Relaxed structures from a DFT study of the gas-phase reaction Ru(EtCp)(dmpd) + SiH(NH2)3 → RuH(dmpd) + Si(NH2)3(cyclo[C(CH2CH3)CHCHCHCH]); second reactant: a molecular model of a hydride on nitride, surface modeled: silicon nitride, dmpd: 2,4-dimethylpentadienyl

They can include metastable forms and fragments. Learned potentials proposed many of the starting structures.

The products' complex (14 C, 27 H, 3 N, 1 Ru and 1 Si atoms, singlet), relaxed in ωB97X-D3(BJ):
46
pbc="F F F"
Ru 0.695 0.751 -0.473
C 1.041 1.909 -2.255
H 0.359 1.816 -3.11
H 2.088 1.901 -2.561
C 0.605 2.822 -1.231
C -0.651 3.642 -1.408
H -1.103 3.921 -0.444
H -1.4 3.089 -1.996
H -0.425 4.566 -1.968
C 1.276 2.867 0.012
H 0.87 3.537 0.776
C 2.267 1.917 0.456
C 2.829 0.894 -0.359
H 3.215 1.077 -1.36
H 3.402 0.139 0.193
C 2.669 1.984 1.914
H 2.88 0.982 2.316
H 3.598 2.573 1.997
H 1.907 2.466 2.545
C -0.411 -3.51 2.415
H -1.184 -3.085 3.074
H -0.336 -4.589 2.627
H 0.548 -3.044 2.691
C -0.748 -3.257 0.945
H -1.692 -3.768 0.688
H 0.026 -3.709 0.3
C -0.871 -1.768 0.588
C -1.918 -0.996 1.37
H -2.964 -1.308 1.453
C -1.4 0.147 1.86
H -1.954 0.903 2.424
C 0.044 0.235 1.555
H 0.701 0.723 2.272
C 0.404 -0.94 0.824
H 1.345 -1.476 0.974
N -2.954 -2.122 -1.419
H -3.637 -2.16 -0.682
H -3.376 -2.168 -2.332
Si -1.384 -1.46 -1.187
H 1.11 -0.497 -1.359
N -1.294 0.316 -1.227
H -1.99 0.743 -0.625
H -1.386 0.695 -2.162
N -0.523 -2.037 -2.545
H -0.702 -2.977 -2.862
H 0.426 -1.742 -2.705
